Relaxed structures: Pnnm CuSe2(010) on P6322 SrTa4O11(11-20)

7 cells of CuSe2(010) on 1 of SrTa4O11(11-20), with [201] along [1-100]; the film is strained by +4.2% and −2.1% in the plane and −0.9% along its normal. The learned potential PET-MAD placed the film on the substrate, for up to three pairs of terminations. DFT then relaxed up to 6 Å on each side of the interface, with the rest of the substrate held and the rest of the film rigid, and the same atoms of each slab alone.

The interface (28 Cu, 132 O, 56 Se, 12 Sr and 48 Ta atoms), relaxed in r2SCAN+rVV10:
276
Lattice="10.8139 0 0 0 12.3488 0 0 0 44.8" pbc="T T F"
O 2.027 4.92 6.589
O 8.726 7.573 6.73
O 2.824 1.149 7.264
O 7.804 11.055 7.417
O 8.758 4.186 7.575
O 1.897 8.197 7.604
Ta 1.933 6.273 7.742
O 5.336 0.016 7.822
Ta 8.777 6.13 7.752
O 10.757 6.165 8.072
O 7.703 1.8 8.214
Sr 1.657 3.026 8.22
O 2.98 10.535 8.247
Ta 7.127 0.039 8.406
O 10.366 1.725 8.39
Ta 3.536 12.286 8.392
O 6.928 6.249 8.487
O 0.31 10.618 8.485
O 3.678 6.192 8.608
Sr 8.954 9.312 8.706
Ta 10.776 0.024 9.081
Ta 8.826 3.129 9.197
Ta 1.789 9.228 9.242
O 1.791 0.531 9.471
O 1.668 5.397 9.511
O 8.952 11.899 9.484
O 8.983 6.776 9.598
O 10.285 4.208 9.884
O 0.352 8.092 9.897
O 7.614 4.272 10.186
O 4.032 0.087 10.311
Ta 10.751 6.115 10.322
O 2.991 8.122 10.258
O 6.68 12.233 10.297
Ta 7.098 6.241 10.373
Ta 3.31 6.106 10.506
O 8.722 1.858 10.815
O 5.274 6.197 10.755
O 1.965 10.519 10.834
O 7.268 8.12 10.892
O 3.469 4.24 10.952
O 10.788 0.05 11.05
Ta 2.017 0.029 11.465
Ta 8.765 12.345 11.473
O 2.342 1.903 11.615
O 8.445 10.449 11.558
O 1.397 6.251 11.717
Ta 5.38 12.346 11.771
O 9.633 6.028 11.871
O 5.089 1.909 11.985
O 5.715 10.437 12.008
Ta 3.591 3.102 12.511
Sr 7.243 3.15 12.479
O 7.191 5.783 12.465
O 3.616 6.606 12.525
Sr 3.549 9.224 12.47
Ta 7.212 9.231 12.501
O 7.196 0.487 12.573
O 3.591 11.854 12.577
O 5.07 4.266 13.162
O 5.744 8.082 13.162
O 1.333 0 13.314
O 9.481 0 13.314
Ta 5.407 6.174 13.432
O 2.337 4.266 13.505
O 8.477 8.082 13.505
Ta 1.935 6.174 13.662
Ta 8.879 6.174 13.662
O 5.407 0 14.127
O 3.406 1.908 14.122
O 8.813 4.266 14.088
O 0 6.174 14.084
O 2 8.082 14.088
O 7.407 10.441 14.122
Ta 3.472 0 14.549
Ta 7.342 0 14.549
O 7.744 1.908 14.706
O 3.07 10.441 14.706
Ta 0 0 14.779
O 4.074 6.174 14.897
O 6.74 6.174 14.897
O 10.477 1.908 15.049
O 0.337 10.441 15.049
O 1.802 0.427 15.666
Sr 1.802 3.087 15.666
Ta 9.012 3.087 15.666
O 1.802 5.747 15.666
O 9.012 6.602 15.666
Ta 1.802 9.262 15.666
Sr 9.012 9.262 15.666
O 9.012 11.921 15.666
O 10.477 4.266 16.284
O 0.337 8.082 16.284
O 4.074 0 16.436
O 6.74 0 16.436
O 7.744 4.266 16.627
Ta 0 6.174 16.553
O 3.07 8.082 16.627
Ta 3.472 6.174 16.784
Ta 7.342 6.174 16.784
O 0 0 17.249
O 8.813 1.908 17.244
O 3.406 4.266 17.21
O 5.407 6.174 17.206
O 7.407 8.082 17.21
O 2 10.441 17.244
Ta 1.935 0 17.671
Ta 8.879 0 17.671
O 2.337 1.908 17.828
O 8.477 10.441 17.828
Ta 5.407 0 17.901
O 1.333 6.174 18.018
O 9.481 6.174 18.018
O 5.07 1.908 18.171
O 5.744 10.441 18.171
O 7.209 0.427 18.788
Ta 3.605 3.087 18.788
Sr 7.209 3.087 18.788
O 7.209 5.747 18.788
O 3.605 6.602 18.788
Sr 3.605 9.262 18.788
Ta 7.209 9.262 18.788
O 3.605 11.921 18.788
O 5.07 4.266 19.405
O 5.744 8.082 19.405
O 1.333 0 19.558
O 9.481 0 19.558
O 2.337 4.266 19.748
Ta 5.407 6.174 19.675
O 8.477 8.082 19.748
Ta 1.935 6.174 19.905
Ta 8.879 6.174 19.905
O 0.014 6.182 20.222
O 5.392 0.025 20.294
O 8.844 4.232 20.307
O 3.386 1.924 20.37
O 2.016 8.109 20.351
O 7.448 10.433 20.364
Ta 3.465 0.014 20.761
Ta 7.355 12.339 20.762
Ta 0.007 0.001 21.041
O 7.759 1.887 20.973
O 3.078 10.466 20.973
O 6.799 6.142 21.149
O 4.109 6.206 21.173
O 10.519 1.914 21.261
O 0.347 10.441 21.312
O 1.816 0.438 21.934
Sr 1.802 3.112 21.898
Ta 9.079 3.096 21.855
O 1.846 5.725 21.864
O 9.045 6.623 21.862
Ta 1.787 9.248 21.898
Sr 9.061 9.244 21.877
O 9.016 11.967 21.964
O 6.565 12.17 22.505
O 10.489 4.255 22.552
O 0.386 8.089 22.608
O 4.008 0.12 22.697
O 7.715 4.181 22.844
O 3.158 8.15 22.881
Ta 7.505 6.062 23.047
Ta 0.033 6.162 23.039
Ta 3.379 6.275 23.064
O 3.523 4.219 23.429
O 8.887 1.932 23.494
O 5.449 6.206 23.481
O 7.488 8.097 23.479
O 2.074 10.422 23.513
O 0.104 12.335 23.522
Ta 2.163 12.296 23.914
Ta 9.042 0.08 23.996
Ta 5.509 12.315 24.075
O 2.317 1.938 24.239
O 1.523 6.074 24.157
O 9.367 6.161 24.151
O 8.552 10.503 24.164
O 5.128 1.952 24.446
O 5.824 10.396 24.462
O 7.182 0.431 24.908
Ta 3.725 3.094 24.856
Ta 7.268 9.245 24.886
Sr 7.342 3.062 25.032
O 7.156 5.588 25.034
O 3.817 11.918 25.042
O 3.715 6.705 25.06
Sr 3.639 9.277 25.072
Ta 5.454 6.184 25.591
O 9.636 0.346 25.825
O 4.929 4.275 25.814
O 5.952 8.075 25.756
O 1.447 12.094 25.79
Se 8.974 8.916 26.822
Se 0.167 12.323 26.926
Se 2.268 3.235 27.221
Se 2.187 7.442 27.383
Se 8.589 5.087 27.479
Se 6.814 1.632 27.82
Se 5.135 10.52 27.759
Cu 0.219 2.045 28.283
Cu 1.708 5.338 28.321
Se 5.622 6.178 28.311
Cu 7.755 7.355 28.257
Cu 6.449 3.953 28.412
Cu 8.923 10.812 28.374
Cu 4.706 0.421 28.572
Cu 3.094 9.523 28.631
Se 4.14 2.745 28.667
Se 8.729 0.852 28.927
Se 10.305 4.365 28.883
Se 0.864 8.687 28.852
Se 2.484 11.826 28.934
Se 6.894 9.62 29.05
Se 1.078 1.792 30.61
Se 2.634 5.348 30.552
Se 8.797 7.141 30.564
Se 10.259 10.664 30.56
Se 7.284 3.623 30.719
Se 4.126 8.814 30.73
Se 5.715 0.089 30.799
Cu 3.271 3.047 31.265
Cu 9.479 4.839 31.312
Cu 0.23 8.354 31.323
Cu 1.811 11.854 31.325
Cu 7.954 1.278 31.382
Cu 4.787 6.57 31.413
Cu 6.274 10.08 31.422
Se 0.869 6.042 31.945
Se 10.147 2.526 32.009
Se 5.434 4.278 31.972
Se 7.021 7.731 31.977
Se 8.571 11.287 32.045
Se 3.933 0.798 32.101
Se 2.358 9.545 32.096
Se 7.025 1.61 33.726
Se 2.39 3.374 33.726
Se 8.569 5.138 33.726
Se 3.935 6.902 33.726
Se 10.114 8.666 33.726
Se 5.48 10.431 33.726
Se 0.845 12.195 33.726
Cu 4.829 0.39 34.455
Cu 0.195 2.154 34.455
Cu 6.374 3.918 34.455
Cu 1.739 5.682 34.455
Cu 7.919 7.447 34.455
Cu 3.284 9.211 34.455
Cu 9.464 10.975 34.455
Se 8.812 0.94 35.077
Se 4.177 2.704 35.077
Se 10.357 4.468 35.077
Se 5.722 6.233 35.077
Se 1.088 7.997 35.077
Se 7.267 9.761 35.077
Se 2.632 11.525 35.077
Se 5.622 0.078 36.978
Se 0.988 1.842 36.978
Se 7.167 3.606 36.978
Se 2.533 5.37 36.978
Se 8.712 7.135 36.978
Se 4.077 8.899 36.978
Se 10.257 10.663 36.978
Cu 7.931 1.254 37.339
Cu 3.297 3.018 37.339
Cu 9.476 4.782 37.339
Cu 4.842 6.547 37.339
Cu 0.207 8.311 37.339
Cu 6.386 10.075 37.339
Cu 1.752 11.839 37.339
Se 3.764 0.781 38.239
Se 9.944 2.545 38.239
Se 5.309 4.309 38.239
Se 0.675 6.073 38.239
Se 6.854 7.837 38.239
Se 2.22 9.601 38.239
Se 8.399 11.365 38.239

The strained slab of Pnnm CuSe2(010) alone (28 Cu and 56 Se atoms), relaxed in r2SCAN+rVV10:
84
Lattice="10.8139 0 0 0 12.3488 0 0 0 24" pbc="T T F"
Se 6.853 1.671 6.641
Se 2.218 3.435 6.64
Se 8.398 5.199 6.641
Se 3.764 6.963 6.64
Se 9.943 8.727 6.64
Se 5.308 10.491 6.641
Se 0.674 12.256 6.64
Cu 4.844 0.389 7.527
Cu 0.209 2.153 7.527
Cu 6.389 3.917 7.527
Cu 1.754 5.681 7.527
Cu 7.933 7.446 7.528
Cu 3.299 9.209 7.527
Cu 9.479 10.973 7.527
Se 8.738 0.971 7.881
Se 4.103 2.736 7.881
Se 10.283 4.5 7.881
Se 5.648 6.264 7.882
Se 1.013 8.028 7.881
Se 7.193 9.792 7.882
Se 2.559 11.556 7.88
Se 5.733 0.064 9.802
Se 1.099 1.828 9.801
Se 7.279 3.592 9.801
Se 2.644 5.356 9.801
Se 8.824 7.121 9.802
Se 4.189 8.884 9.801
Se 10.368 10.649 9.801
Cu 7.93 1.283 10.445
Cu 3.296 3.047 10.444
Cu 9.475 4.811 10.444
Cu 4.841 6.575 10.444
Cu 0.207 8.339 10.444
Cu 6.385 10.104 10.443
Cu 1.751 11.868 10.444
Se 3.94 0.74 11.137
Se 10.12 2.504 11.136
Se 5.486 4.268 11.136
Se 0.851 6.032 11.136
Se 7.03 7.797 11.137
Se 2.396 9.56 11.136
Se 8.575 11.324 11.136
Se 7.028 1.621 12.846
Se 2.393 3.385 12.846
Se 8.572 5.149 12.846
Se 3.938 6.913 12.846
Se 10.117 8.677 12.846
Se 5.483 10.441 12.846
Se 0.848 12.206 12.846
Cu 4.832 0.401 13.575
Cu 0.197 2.165 13.575
Cu 6.377 3.929 13.575
Cu 1.742 5.693 13.575
Cu 7.922 7.457 13.575
Cu 3.287 9.221 13.575
Cu 9.466 10.986 13.575
Se 8.815 0.951 14.197
Se 4.18 2.715 14.197
Se 10.36 4.479 14.197
Se 5.725 6.243 14.197
Se 1.091 8.007 14.197
Se 7.27 9.771 14.197
Se 2.635 11.536 14.197
Se 5.625 0.089 16.098
Se 0.99 1.853 16.098
Se 7.17 3.617 16.098
Se 2.535 5.381 16.098
Se 8.715 7.145 16.098
Se 4.08 8.909 16.098
Se 10.26 10.674 16.098
Cu 7.934 1.265 16.459
Cu 3.3 3.029 16.459
Cu 9.479 4.793 16.459
Cu 4.845 6.557 16.459
Cu 0.21 8.321 16.459
Cu 6.389 10.085 16.459
Cu 1.755 11.85 16.459
Se 3.767 0.791 17.358
Se 9.947 2.555 17.358
Se 5.312 4.32 17.358
Se 0.677 6.084 17.358
Se 6.857 7.848 17.358
Se 2.222 9.612 17.358
Se 8.402 11.376 17.358

The interface (28 Cu, 132 O, 56 Se, 12 Sr and 48 Ta atoms), relaxed in r2SCAN+rVV10:
276
Lattice="10.8139 0 0 0 12.3488 0 0 0 44.8" pbc="T T F"
O 3.034 1.446 6.694
O 7.764 10.899 6.704
O 5.403 0.011 6.88
O 7.878 1.893 7.342
O 2.921 10.464 7.334
Ta 7.198 0.058 7.492
Ta 3.606 12.294 7.49
O 10.513 1.784 7.598
O 0.29 10.561 7.598
O 4.677 6.081 8.025
O 6.131 6.282 8.026
Sr 1.909 3.191 8.232
Sr 8.897 9.162 8.235
Ta 10.812 12.347 8.151
O 1.829 5.723 8.456
O 8.98 6.63 8.458
O 1.825 0.331 8.575
Ta 8.982 2.963 8.564
Ta 1.829 9.385 8.562
O 8.982 12.02 8.578
O 10.422 4.271 8.711
O 0.389 8.081 8.713
O 7.725 4.205 9.211
O 3.087 8.144 9.209
Ta 0 6.174 9.329
O 6.719 12.306 9.346
O 4.077 0.044 9.352
Ta 3.485 6.133 9.567
Ta 7.327 6.217 9.563
O 3.441 4.222 10.014
O 7.37 8.127 10.015
O 0 0.001 10.123
O 8.927 1.939 10.085
O 1.886 10.41 10.083
O 5.405 6.172 10.325
Ta 2.024 0.119 10.596
O 2.285 1.959 10.608
O 8.523 10.393 10.61
Ta 8.79 12.232 10.599
O 9.541 6.093 10.824
O 1.274 6.252 10.824
Ta 5.405 0 10.865
O 5.061 1.904 11.032
O 5.751 10.444 11.034
O 7.214 0.491 11.622
O 7.265 5.723 11.576
O 3.548 6.63 11.575
O 3.598 11.859 11.624
Sr 7.221 3.14 11.658
Ta 3.632 3.153 11.654
Sr 3.59 9.212 11.658
Ta 7.178 9.194 11.654
O 5.079 4.232 12.302
O 5.731 8.118 12.304
O 1.329 0.021 12.365
O 9.483 12.33 12.367
Ta 5.407 6.174 12.504
O 2.337 4.266 12.577
O 8.477 8.082 12.577
Ta 1.935 6.174 12.734
Ta 8.879 6.174 12.734
O 5.407 0 13.199
O 3.406 1.908 13.194
O 8.813 4.266 13.16
O 0 6.174 13.156
O 2 8.082 13.16
O 7.407 10.441 13.194
Ta 3.472 0 13.621
Ta 7.342 0 13.621
O 7.744 1.908 13.778
O 3.07 10.441 13.778
Ta 0 0 13.851
O 4.074 6.174 13.969
O 6.74 6.174 13.969
O 10.477 1.908 14.121
O 0.337 10.441 14.121
O 1.802 0.427 14.738
Sr 1.802 3.087 14.738
Ta 9.012 3.087 14.738
O 1.802 5.747 14.738
O 9.012 6.602 14.738
Ta 1.802 9.262 14.738
Sr 9.012 9.262 14.738
O 9.012 11.921 14.738
O 10.477 4.266 15.355
O 0.337 8.082 15.355
O 4.074 0 15.508
O 6.74 0 15.508
Ta 0 6.174 15.625
O 7.744 4.266 15.699
O 3.07 8.082 15.699
Ta 3.472 6.174 15.855
Ta 7.342 6.174 15.855
O 0 0 16.32
O 8.813 1.908 16.316
O 3.406 4.266 16.282
O 5.407 6.174 16.277
O 7.407 8.082 16.282
O 2 10.441 16.316
Ta 1.935 0 16.742
Ta 8.879 0 16.742
O 2.337 1.908 16.899
O 8.477 10.441 16.899
Ta 5.407 0 16.973
O 1.333 6.174 17.09
O 9.481 6.174 17.09
O 5.07 1.908 17.242
O 5.744 10.441 17.242
O 7.209 0.427 17.86
Ta 3.605 3.087 17.86
Sr 7.209 3.087 17.86
O 7.209 5.747 17.86
O 3.605 6.602 17.86
Sr 3.605 9.262 17.86
Ta 7.209 9.262 17.86
O 3.605 11.921 17.86
O 5.07 4.266 18.477
O 5.744 8.082 18.477
O 1.333 0 18.629
O 9.481 0 18.629
Ta 5.407 6.174 18.747
O 2.337 4.266 18.82
O 8.477 8.082 18.82
Ta 1.935 6.174 18.977
Ta 8.879 6.174 18.977
O 5.407 0 19.442
O 3.406 1.908 19.438
O 8.813 4.266 19.404
O 0 6.174 19.399
O 2 8.082 19.404
O 7.407 10.441 19.438
Ta 3.472 0 19.864
Ta 7.342 0 19.864
O 7.695 1.944 20.004
O 3.136 10.4 20.033
O 4.088 6.186 20.215
O 6.746 6.16 20.209
Ta 0.001 12.338 20.236
O 10.456 1.934 20.314
O 0.366 10.393 20.317
O 1.83 5.7 20.931
O 9.003 6.632 20.943
O 1.815 0.411 20.987
Sr 1.783 2.954 20.998
Ta 9.006 3.01 20.976
Ta 1.822 9.328 20.999
Sr 9.044 9.374 20.99
O 9.001 11.917 20.983
O 4.171 0.228 21.623
O 10.462 4.265 21.555
O 0.367 8.057 21.59
O 6.657 12.193 21.635
Ta 0.027 6.157 21.75
O 7.681 4.255 21.993
O 3.117 8.068 22.005
Ta 7.4 6.083 22.064
Ta 3.412 6.229 22.083
O 3.48 4.17 22.42
O 7.366 8.152 22.439
O 5.414 6.17 22.546
O 10.81 12.342 22.454
O 8.784 1.976 22.554
O 2.006 10.37 22.577
Ta 5.394 0.03 23.135
O 1.429 6.046 23.199
O 9.41 6.161 23.178
Ta 8.943 0.138 23.328
Ta 1.847 12.225 23.347
O 2.266 1.877 23.456
O 8.532 10.476 23.456
O 5.76 10.453 23.633
O 5.032 1.914 23.712
Ta 7.179 9.23 23.928
Ta 3.588 3.155 23.96
O 3.727 11.892 24.035
O 7.072 0.454 24.059
O 7.248 5.88 24.145
O 3.579 6.453 24.127
Sr 7.318 2.926 24.398
Sr 3.521 9.422 24.378
Ta 5.422 6.183 24.699
O 9.586 0.725 24.832
O 5.117 4.278 24.777
O 5.67 8.097 24.752
O 1.218 11.69 24.878
Ta 9.047 6.559 25.058
O 2.496 4.161 25.184
Ta 1.815 5.978 25.203
O 0.078 6.749 25.238
O 8.238 8.277 25.257
O 8.761 5.218 26.222
O 2.509 7.267 26.264
Se 2.083 1.077 27.326
Se 5.314 6.141 27.327
Se 8.235 11.647 27.379
Se 6.801 2.753 27.537
Se 0.653 4.723 27.495
Se 3.617 9.944 27.504
Se 9.851 8.402 27.597
Cu 9.274 5.85 28.193
Cu 2.981 7.626 28.199
Cu 6.261 0.549 28.319
Cu 0.124 2.316 28.273
Cu 7.739 9.466 28.348
Cu 1.575 11.239 28.294
Cu 4.72 4.01 28.38
Se 3.929 1.723 28.649
Se 7.129 7.1 28.588
Se 10.108 12.34 28.617
Se 5.538 10.629 28.696
Se 8.658 3.41 28.833
Se 2.477 5.256 28.889
Se 0.847 8.939 28.906
Se 4.011 7.943 30.445
Se 10.162 6.203 30.51
Se 7.123 0.887 30.614
Se 0.958 2.658 30.565
Se 5.595 4.431 30.598
Se 8.613 9.726 30.625
Se 2.484 11.519 30.592
Cu 3.157 1.459 31.221
Cu 7.807 3.197 31.231
Cu 1.579 4.982 31.242
Cu 6.238 6.763 31.161
Cu 4.67 10.26 31.216
Cu 9.323 12.022 31.221
Cu 0.052 8.509 31.287
Se 5.329 0.218 31.93
Se 10.002 1.968 31.924
Se 3.81 3.746 31.94
Se 8.421 5.542 31.9
Se 2.296 7.29 31.898
Se 6.812 9.053 31.942
Se 0.698 10.852 31.946
Se 2.252 1.123 33.62
Se 6.886 2.887 33.62
Se 0.707 4.651 33.62
Se 5.342 6.415 33.62
Se 9.976 8.179 33.62
Se 3.797 9.943 33.62
Se 8.431 11.707 33.62
Cu 6.236 0.579 34.35
Cu 0.056 2.343 34.35
Cu 4.691 4.107 34.35
Cu 9.325 5.871 34.35
Cu 3.146 7.635 34.35
Cu 7.78 9.399 34.35
Cu 1.601 11.163 34.35
Se 10.218 0.028 34.972
Se 4.039 1.792 34.972
Se 8.674 3.557 34.972
Se 2.494 5.321 34.972
Se 7.129 7.085 34.972
Se 0.949 8.849 34.972
Se 5.584 10.613 34.972
Se 7.029 0.89 36.872
Se 0.849 2.655 36.872
Se 5.484 4.419 36.872
Se 10.118 6.183 36.872
Se 3.939 7.947 36.872
Se 8.574 9.711 36.872
Se 2.394 11.475 36.872
Cu 3.159 1.479 37.233
Cu 7.793 3.243 37.233
Cu 1.614 5.007 37.233
Cu 6.248 6.771 37.233
Cu 0.069 8.535 37.233
Cu 4.704 10.299 37.233
Cu 9.338 12.063 37.233
Se 5.171 0.188 38.133
Se 9.805 1.952 38.133
Se 3.626 3.716 38.133
Se 8.261 5.48 38.133
Se 2.081 7.244 38.133
Se 6.716 9.008 38.133
Se 0.536 10.773 38.133

The interface (28 Cu, 132 O, 56 Se, 12 Sr and 48 Ta atoms), relaxed in r2SCAN+rVV10:
276
Lattice="10.8139 0 0 0 12.3488 0 0 0 44.8" pbc="T T F"
O 4.675 1.762 6.74
O 6.144 10.582 6.743
O 9.203 5.034 6.832
O 1.619 7.325 6.84
Ta 5.412 12.345 7.335
Sr 7.54 3.186 7.602
Sr 3.285 9.164 7.607
O 7.127 0.701 7.682
O 3.688 11.659 7.69
O 6.951 5.777 7.767
O 3.871 6.57 7.769
Ta 7.027 9.282 7.949
Ta 3.802 3.058 7.954
O 2.389 4.266 7.979
O 8.439 8.072 7.97
Ta 8.95 5.947 8.319
Ta 1.874 6.402 8.321
O 5.241 4.075 8.409
O 5.587 8.27 8.41
O 1.48 0.015 8.662
O 0.005 6.172 8.705
O 9.338 12.337 8.659
Ta 5.412 6.174 8.803
O 8.775 4.299 9.326
O 2.05 8.046 9.329
O 7.387 10.382 9.346
O 5.415 12.34 9.265
O 3.448 1.963 9.359
Ta 7.542 0.162 9.728
Ta 3.274 12.19 9.727
Ta 0 -0.001 9.846
O 7.692 2.007 9.882
O 3.119 10.344 9.883
O 10.456 1.922 10.238
O 4.18 5.745 10.226
O 6.643 6.599 10.227
O 0.36 10.425 10.234
O 1.707 5.763 10.775
O 9.11 6.584 10.777
O 1.817 0.473 10.915
Sr 1.766 3.132 10.918
Ta 9.046 3.136 10.921
Ta 1.772 9.21 10.922
Sr 9.052 9.22 10.925
O 8.998 11.875 10.914
O 10.484 4.237 11.548
O 0.333 8.112 11.546
O 6.751 0.057 11.589
O 4.068 12.293 11.59
Ta 0.006 6.173 11.749
O 7.707 4.276 11.807
O 3.108 8.071 11.808
Ta 3.456 6.135 11.952
Ta 7.375 6.213 11.953
O 8.813 1.908 12.449
O 3.406 4.266 12.415
O 5.407 6.174 12.41
O 7.407 8.082 12.415
O 2 10.441 12.449
O 0 0 12.453
Ta 1.935 0 12.875
Ta 8.879 0 12.875
O 2.337 1.908 13.032
O 8.477 10.441 13.032
Ta 5.407 0 13.106
O 1.333 6.174 13.223
O 9.481 6.174 13.223
O 5.07 1.908 13.375
O 5.744 10.441 13.375
O 7.209 0.427 13.993
Ta 3.605 3.087 13.993
Sr 7.209 3.087 13.993
O 7.209 5.747 13.993
O 3.605 6.602 13.993
Sr 3.605 9.262 13.993
Ta 7.209 9.262 13.993
O 3.605 11.921 13.993
O 5.07 4.266 14.61
O 5.744 8.082 14.61
O 1.333 0 14.762
O 9.481 0 14.762
Ta 5.407 6.174 14.88
O 2.337 4.266 14.953
O 8.477 8.082 14.953
Ta 1.935 6.174 15.11
Ta 8.879 6.174 15.11
O 8.813 4.266 15.536
O 0 6.174 15.532
O 2 8.082 15.536
O 5.407 0 15.575
O 3.406 1.908 15.571
O 7.407 10.441 15.571
Ta 3.472 0 15.997
Ta 7.342 0 15.997
Ta 0 0 16.227
O 7.744 1.908 16.154
O 3.07 10.441 16.154
O 4.074 6.174 16.345
O 6.74 6.174 16.345
O 10.477 1.908 16.497
O 0.337 10.441 16.497
O 1.802 0.427 17.114
Sr 1.802 3.087 17.114
Ta 9.012 3.087 17.114
O 1.802 5.747 17.114
O 9.012 6.602 17.114
Ta 1.802 9.262 17.114
Sr 9.012 9.262 17.114
O 9.012 11.921 17.114
O 10.477 4.266 17.732
O 0.337 8.082 17.732
O 4.074 0 17.884
O 6.74 0 17.884
Ta 0 6.174 18.002
O 7.744 4.266 18.075
O 3.07 8.082 18.075
Ta 3.472 6.174 18.232
Ta 7.342 6.174 18.232
O 0 0 18.697
O 8.813 1.908 18.692
O 3.406 4.266 18.658
O 5.407 6.174 18.654
O 7.407 8.082 18.658
O 2 10.441 18.692
Ta 1.935 0 19.119
Ta 8.879 0 19.119
Ta 5.407 0 19.349
O 2.337 1.908 19.276
O 8.477 10.441 19.276
O 1.333 6.174 19.466
O 9.481 6.174 19.466
O 5.07 1.908 19.619
O 5.744 10.441 19.619
O 7.206 5.69 20.2
O 3.62 6.66 20.2
O 7.181 0.435 20.259
Ta 3.606 3.051 20.267
Sr 7.248 3.058 20.298
Sr 3.591 9.335 20.272
Ta 7.231 9.271 20.273
O 3.631 11.962 20.302
O 5.084 4.269 20.81
O 5.742 8.091 20.81
O 1.195 12.246 20.912
Ta 5.407 6.179 21.025
O 9.393 0.041 21.054
O 2.37 4.277 21.236
O 8.494 8.096 21.214
Ta 2.052 6.205 21.311
Ta 8.794 6.17 21.299
O 0.033 6.202 21.752
O 2.05 8.075 21.845
O 3.508 1.909 21.862
O 8.865 4.323 21.855
O 7.404 10.411 21.857
O 5.52 0.007 22.064
Ta 7.484 12.327 22.267
Ta 3.682 0.003 22.454
O 7.811 1.935 22.507
O 4.134 6.164 22.512
O 6.8 6.259 22.458
O 3.18 10.44 22.527
Ta 0.049 12.306 22.463
O 10.504 1.944 22.742
O 0.43 10.393 22.844
O 1.816 0.53 23.225
O 1.857 5.806 23.304
O 9.034 6.625 23.288
O 9.11 11.739 23.316
Sr 1.898 3.092 23.492
Ta 9.073 3.058 23.501
Ta 1.936 9.252 23.516
Ta 0.04 6.2 23.709
Sr 8.987 9.245 23.827
O 10.547 4.384 24.19
O 0.381 8.008 24.195
O 7.061 12.322 24.215
Ta 7.269 6.115 24.343
O 3.82 0.038 24.35
O 7.874 4.343 24.434
O 3.004 7.946 24.446
Ta 3.668 6.115 24.463
O 0.048 0.071 24.749
O 5.489 6.039 24.872
O 3.145 4.483 24.988
O 2.104 10.411 25.048
O 9.034 2.005 25.072
Ta 1.964 12.307 25.138
Ta 8.718 0.076 25.161
O 7.827 7.552 25.295
O 2.278 1.757 25.831
O 8.864 10.83 26.038
Se 5.381 9.829 27.194
Se 7.04 0.955 27.275
Se 3.599 6.472 27.283
Se 9.971 8.023 27.321
Se 2.195 2.717 27.408
Se 8.488 4.59 27.406
Se 0.876 11.722 27.523
Cu 9.293 10.319 27.976
Cu 6.501 3.279 28.096
Cu 7.894 6.834 28.141
Se 5.691 5.622 28.223
Cu 3.321 8.707 28.172
Cu 4.976 12.073 28.156
Cu 1.668 5.231 28.306
Cu 0.194 1.579 28.414
Se 4.261 2.099 28.431
Se 7.102 9.124 28.607
Se 8.812 0.353 28.727
Se 10.356 3.951 28.713
Se 0.982 7.56 28.696
Se 2.777 11.005 28.72
Se 10.309 10.047 30.349
Se 7.271 2.98 30.44
Se 2.674 4.702 30.432
Se 8.785 6.528 30.492
Se 4.17 8.254 30.46
Se 5.769 11.804 30.478
Se 1.133 1.217 30.595
Cu 7.936 0.693 31.148
Cu 4.847 5.971 31.113
Cu 6.362 9.488 31.121
Cu 3.337 2.424 31.17
Cu 9.495 4.228 31.159
Cu 0.175 7.755 31.155
Cu 1.768 11.216 31.167
Se 3.977 0.132 31.823
Se 5.486 3.671 31.775
Se 0.896 5.421 31.807
Se 6.99 7.186 31.813
Se 2.383 8.916 31.834
Se 8.61 10.718 31.79
Se 10.128 1.911 31.894
Se 7.037 1.003 33.536
Se 2.402 2.768 33.536
Se 8.582 4.532 33.536
Se 3.947 6.296 33.536
Se 10.127 8.06 33.536
Se 5.492 9.824 33.536
Se 0.857 11.588 33.536
Cu 0.207 1.547 34.266
Cu 6.386 3.312 34.266
Cu 1.752 5.076 34.266
Cu 7.931 6.84 34.266
Cu 3.296 8.604 34.266
Cu 9.476 10.368 34.266
Cu 4.841 12.132 34.266
Se 8.824 0.334 34.888
Se 4.189 2.098 34.888
Se 10.369 3.862 34.888
Se 5.734 5.626 34.888
Se 1.1 7.39 34.888
Se 7.279 9.154 34.888
Se 2.645 10.918 34.888
Se 1 1.236 36.788
Se 7.179 3 36.788
Se 2.545 4.764 36.788
Se 8.724 6.528 36.788
Se 4.09 8.292 36.788
Se 10.269 10.056 36.788
Se 5.634 11.82 36.788
Cu 7.944 0.647 37.15
Cu 3.309 2.412 37.15
Cu 9.488 4.176 37.15
Cu 4.854 5.94 37.15
Cu 0.219 7.704 37.15
Cu 6.399 9.468 37.15
Cu 1.764 11.232 37.15
Se 3.776 0.174 38.049
Se 9.956 1.938 38.049
Se 5.321 3.702 38.049
Se 0.687 5.466 38.049
Se 6.866 7.23 38.049
Se 2.232 8.995 38.049
Se 8.411 10.759 38.049
